Relaxed structures: Fm-3m Ag(100) on Pnma Sb2S3(100)

16 cells of Ag(100) on 3 of Sb2S3(100), with [01-1] along [001]; the film is strained by −0.3% and −2.8% in the plane and +2.1% along its normal. The learned potential PET-MAD placed the film on the substrate, for up to three pairs of terminations. DFT then relaxed up to 6 Å on each side of the interface, with the rest of the substrate held and the rest of the film rigid, and the same atoms of each slab alone.

The strained slab of Fm-3m Ag(100) alone (Ag96), relaxed in r2SCAN+rVV10:
96
Lattice="0 11.2201 0 -11.5166 0 0 0 0 24" pbc="T T F"
Ag -10.655 2.435 6.812
Ag -7.776 2.435 6.812
Ag -4.897 2.435 6.812
Ag -2.018 2.435 6.812
Ag -10.655 5.24 6.812
Ag -7.776 5.24 6.812
Ag -4.897 5.24 6.812
Ag -2.018 5.24 6.812
Ag -10.655 8.045 6.812
Ag -7.776 8.045 6.812
Ag -4.897 8.045 6.812
Ag -2.018 8.045 6.812
Ag -10.655 10.85 6.812
Ag -7.776 10.85 6.812
Ag -4.897 10.85 6.812
Ag -2.018 10.85 6.812
Ag -9.214 1.031 8.867
Ag -6.335 1.031 8.867
Ag -3.456 1.031 8.867
Ag -0.577 1.031 8.867
Ag -9.214 3.836 8.867
Ag -6.335 3.836 8.867
Ag -3.456 3.836 8.867
Ag -0.577 3.836 8.867
Ag -9.214 6.641 8.867
Ag -6.335 6.641 8.867
Ag -3.456 6.641 8.867
Ag -0.577 6.641 8.867
Ag -9.214 9.446 8.867
Ag -6.335 9.446 8.867
Ag -3.456 9.446 8.867
Ag -0.577 9.446 8.867
Ag -10.653 2.434 10.957
Ag -7.774 2.434 10.957
Ag -4.895 2.434 10.957
Ag -2.016 2.434 10.957
Ag -10.653 5.239 10.957
Ag -7.774 5.239 10.957
Ag -4.895 5.239 10.957
Ag -2.016 5.239 10.957
Ag -10.653 8.044 10.957
Ag -7.774 8.044 10.957
Ag -4.895 8.044 10.957
Ag -2.016 8.044 10.957
Ag -10.653 10.849 10.957
Ag -7.774 10.849 10.957
Ag -4.895 10.849 10.957
Ag -2.016 10.849 10.957
Ag -9.213 1.032 13.043
Ag -6.334 1.032 13.043
Ag -3.455 1.032 13.043
Ag -0.576 1.032 13.043
Ag -9.213 3.837 13.043
Ag -6.334 3.837 13.043
Ag -3.455 3.837 13.043
Ag -0.576 3.837 13.043
Ag -9.213 6.642 13.043
Ag -6.334 6.642 13.043
Ag -3.455 6.642 13.043
Ag -0.576 6.642 13.043
Ag -9.213 9.447 13.043
Ag -6.334 9.447 13.043
Ag -3.455 9.447 13.043
Ag -0.576 9.447 13.043
Ag -10.656 2.429 15.133
Ag -7.777 2.429 15.133
Ag -4.897 2.429 15.133
Ag -2.018 2.429 15.133
Ag -10.656 5.234 15.133
Ag -7.777 5.234 15.133
Ag -4.897 5.234 15.133
Ag -2.018 5.234 15.133
Ag -10.656 8.039 15.133
Ag -7.777 8.039 15.133
Ag -4.897 8.039 15.133
Ag -2.018 8.039 15.133
Ag -10.656 10.844 15.133
Ag -7.777 10.844 15.133
Ag -4.897 10.844 15.133
Ag -2.018 10.844 15.133
Ag -9.217 1.028 17.188
Ag -6.338 1.028 17.188
Ag -3.459 1.028 17.188
Ag -0.58 1.028 17.188
Ag -9.217 3.833 17.188
Ag -6.338 3.833 17.188
Ag -3.459 3.833 17.188
Ag -0.58 3.833 17.188
Ag -9.217 6.638 17.188
Ag -6.338 6.638 17.188
Ag -3.459 6.638 17.188
Ag -0.58 6.638 17.188
Ag -9.217 9.443 17.188
Ag -6.338 9.443 17.188
Ag -3.459 9.443 17.188
Ag -0.58 9.443 17.188
